Relaxed crystal structures

AcGaO3 (Pm-3m), relaxed in r2SCAN:
{"group": "Pm-3m", "cell": {"a": 3.947}, "sites": [["Ga", "1a", 0, 0, 0], ["Ac", "1b", 0.5, 0.5, 0.5], ["O", "3d", 0.5, 0, 0]]}

HoAlO3 (Pnma), relaxed in r2SCAN:
{"group": "Pnma", "cell": {"a": 5.316, "b": 7.357, "c": 5.149}, "sites": [["Ho", "4c", 0.0551, 0.25, 0.4866], ["Al", "4a", 0, 0, 0], ["O", "4c", 0.4764, 0.25, 0.588], ["O", "8d", 0.2054, 0.5463, 0.7049]]}

NdGaO3 (Pnma), relaxed in r2SCAN:
{"group": "Pnma", "cell": {"a": 5.527, "b": 7.731, "c": 5.434}, "sites": [["Nd", "4c", 0.046, 0.25, 0.489], ["Ga", "4a", 0, 0, 0], ["O", "4c", 0.4815, 0.25, 0.5812], ["O", "8d", 0.2104, 0.5436, 0.7113]]}

YInO3 (P63cm), relaxed in r2SCAN:
{"group": "P6_3cm", "cell": {"a": 6.289, "c": 12.275}, "sites": [["Y", "2a", 0, 0, 0], ["Y", "4b", "1/3", "2/3", 0.0355], ["In", "6c", 0.3334, 0, 0.2701], ["O", "2a", 0, 0, 0.3022], ["O", "4b", "1/3", "2/3", 0.2422], ["O", "6c", 0.3059, 0, 0.099], ["O", "6c", 0.3623, 0, 0.4395]]}

YGaO3 (P63cm), relaxed in r2SCAN:
{"group": "P6_3cm", "cell": {"a": 6.058, "c": 11.635}, "sites": [["Y", "2a", 0, 0, 0], ["Y", "4b", "1/3", "2/3", 0.0407], ["Ga", "6c", 0.3344, 0, 0.2742], ["O", "2a", 0, 0, 0.2957], ["O", "4b", "1/3", "2/3", 0.2565], ["O", "6c", 0.3071, 0, 0.1121], ["O", "6c", 0.3591, 0, 0.4354]]}

LaAlO3 (Pm-3m), relaxed in r2SCAN:
{"group": "Pm-3m", "cell": {"a": 3.785}, "sites": [["La", "1a", 0, 0, 0], ["Al", "1b", 0.5, 0.5, 0.5], ["O", "3c", 0, 0.5, 0.5]]}

LaBO3 (P21/m), relaxed in r2SCAN:
{"group": "P2_1/m", "cell": {"a": 4.182, "b": 5.087, "c": 6.338, "beta": 107.81}, "sites": [["La", "2e", 0.1202, 0.25, 0.2754], ["B", "2e", 0.4969, 0.25, 0.7531], ["O", "2e", 0.8255, 0.25, 0.8841], ["O", "4f", 0.3418, 0.0173, 0.672]]}

HoAlO3 (Pm-3m), relaxed in r2SCAN:
{"group": "Pm-3m", "cell": {"a": 3.668}, "sites": [["Al", "1a", 0, 0, 0], ["Ho", "1b", 0.5, 0.5, 0.5], ["O", "3d", 0.5, 0, 0]]}
